Relaxed structures: In0.125Al0.875As0.25P0.75/In0.125Al0.125Ga0.75P on GaP(001)

Each layer is strained to the substrate's lattice, and an alloy is one quasirandom cell.

Bulk In0.125Al0.875As0.25P0.75, strained in its (001) plane (14 Al, 4 As, 2 In and 12 P atoms), relaxed in r2SCAN+rVV10:
32
Lattice="7.6863 0 0 0 7.6863 0 0 0 11.3763" pbc="T T T"
Al 3.862 7.673 0.607
Al 7.661 7.677 0.603
Al 3.856 3.864 0.695
In 7.67 3.856 0.704
As 1.918 7.574 2.025
P 2.024 3.95 2.123
As 5.76 7.682 2.123
P 5.659 3.851 2.215
In 1.968 1.936 3.564
Al 5.708 1.945 3.582
Al 1.936 5.738 3.605
Al 5.75 5.743 3.614
P 0.008 5.744 4.99
P 3.836 5.757 5.01
P 3.931 1.93 5.101
As 7.595 1.935 5.081
Al 3.855 3.862 6.442
Al 0.032 7.624 6.428
Al 3.817 7.669 6.391
Al 7.681 3.9 6.478
P 1.934 3.852 7.833
P 5.757 3.86 7.847
P 1.944 7.679 7.816
As 5.747 7.669 7.833
Al 1.941 1.918 9.209
Al 5.747 1.956 9.242
Al 1.949 5.77 9.217
Al 5.743 5.73 9.252
P 0 5.834 10.542
P 0.006 1.856 10.56
P 3.849 5.741 10.635
P 3.838 1.949 10.652

A superlattice of the two layers (23 Al, 7 As, 17 Ga, 8 In and 41 P atoms), relaxed in r2SCAN:
96
Lattice="7.6863 0 0 0 7.6863 0 0 0 33.7234" pbc="T T T"
Al 7.677 0.01 0.668
In 7.67 3.835 0.747
Al 3.844 7.683 0.716
Al 3.849 3.848 0.75
As 1.905 7.597 2.116
P 2.018 3.935 2.175
As 5.771 7.681 2.177
P 5.659 3.85 2.254
In 1.964 1.949 3.643
Al 5.707 1.947 3.622
Al 1.93 5.731 3.644
Al 5.75 5.739 3.653
P 0.005 5.742 5.022
P 3.834 5.757 5.039
P 3.94 1.932 5.144
As 7.581 1.938 5.126
Al 3.816 7.666 6.418
Al 3.854 3.866 6.467
Al 7.676 3.904 6.502
Al 0.027 7.623 6.453
P 1.929 3.853 7.841
P 1.939 7.68 7.831
P 5.757 3.861 7.859
As 5.746 7.669 7.853
Al 1.932 1.924 9.211
Al 5.748 1.963 9.247
Al 1.939 5.767 9.216
Al 5.745 5.725 9.254
P 7.681 5.83 10.542
P 0.003 1.866 10.564
P 3.833 1.963 10.635
P 3.845 5.73 10.611
Al 3.86 7.672 11.921
Al 7.651 7.678 11.963
Al 3.849 3.87 12.058
In 7.667 3.862 12.091
As 1.936 7.559 13.333
As 5.728 7.685 13.448
P 2.03 3.965 13.498
P 5.642 3.858 13.583
In 1.998 1.907 14.866
Al 5.67 1.933 14.916
Al 1.964 5.773 14.957
Al 5.723 5.767 14.955
As 7.603 1.828 16.31
P 0.004 5.859 16.254
P 3.844 5.774 16.4
P 3.908 1.916 16.453
Ga 3.838 3.845 17.786
In 0.016 3.89 17.791
Al 0.012 7.642 17.782
Ga 3.846 7.685 17.796
P 5.777 0.063 19.121
P 5.672 3.767 19.204
P 1.926 7.671 19.181
P 2.021 3.851 19.267
Ga 1.939 1.901 20.578
Ga 5.755 1.898 20.58
Ga 1.952 5.779 20.605
In 5.751 5.78 20.633
P 0.006 1.917 21.94
P 3.844 1.904 21.96
P 0.107 5.762 22.042
P 3.748 5.772 22.079
Ga 0.022 0.019 23.349
Ga 0.022 3.818 23.348
Ga 3.828 0.023 23.355
Ga 3.827 3.813 23.355
P 1.936 0.017 24.71
P 1.923 3.825 24.727
P 5.768 3.837 24.7
P 5.757 7.684 24.683
Ga 1.934 1.91 26.059
Ga 5.75 1.906 26.053
Ga 1.941 5.776 26.057
Al 5.754 5.772 26.059
P 0.012 1.829 27.359
P 3.827 1.926 27.427
P 0.005 5.859 27.384
P 3.843 5.756 27.456
Al 0.027 0.019 28.823
Ga 3.822 0.018 28.793
In 0.025 3.827 28.833
Ga 3.816 3.821 28.821
P 5.75 0.105 30.11
P 1.946 0.006 30.222
P 5.661 3.739 30.223
P 2.021 3.843 30.328
Ga 1.963 1.898 31.645
Ga 5.719 1.891 31.626
Ga 1.971 5.793 31.636
In 5.731 5.796 31.592
P 7.676 1.846 32.938
P 0.082 5.846 32.998
P 3.848 1.916 33.078
P 3.776 5.767 33.123
